Relaxed crystal structures

ScHf3 (Pm-3m), relaxed in r2SCAN:
{"group": "Pm-3m", "cell": {"a": 4.496}, "sites": [["Sc", "1a", 0, 0, 0], ["Hf", "3c", 0, 0.5, 0.5]]}

Hf3Rh (I-42m), relaxed in r2SCAN:
{"group": "I-42m", "cell": {"a": 10.66, "c": 5.619}, "sites": [["Hf", "8f", 0.3527, 0, 0], ["Hf", "8i", 0.0964, 0.0964, 0.2252], ["Hf", "8i", 0.2036, 0.2036, 0.7417], ["Rh", "8g", 0.2936, 0, 0.5]]}

Hf3Rh (I-42m), relaxed in PBEsol:
{"group": "I-42m", "cell": {"a": 10.573, "c": 5.565}, "sites": [["Hf", "8f", 0.3532, 0, 0], ["Hf", "8i", 0.096, 0.096, 0.2276], ["Hf", "8i", 0.2044, 0.2044, 0.7459], ["Rh", "8g", 0.2931, 0, 0.5]]}

Hf3Te (Pm-3m), relaxed in r2SCAN:
{"group": "Pm-3m", "cell": {"a": 4.401}, "sites": [["Te", "1a", 0, 0, 0], ["Hf", "3c", 0, 0.5, 0.5]]}

Hf3Rh (Cmcm), relaxed in r2SCAN:
{"group": "Cmcm", "cell": {"a": 3.252, "b": 11.038, "c": 8.999}, "sites": [["Hf", "4c", 0, 0.4312, 0.25], ["Hf", "8f", 0, 0.1317, 0.051], ["Rh", "4c", 0, 0.7281, 0.25]]}

Hf3Sn (Cmcm), relaxed in r2SCAN:
{"group": "Cmcm", "cell": {"a": 6.122, "b": 11.051, "c": 5.073}, "sites": [["Sn", "4c", 0, 0.3329, 0.25], ["Hf", "4c", 0, 0.8223, 0.25], ["Hf", "8g", 0.246, 0.0761, 0.25]]}
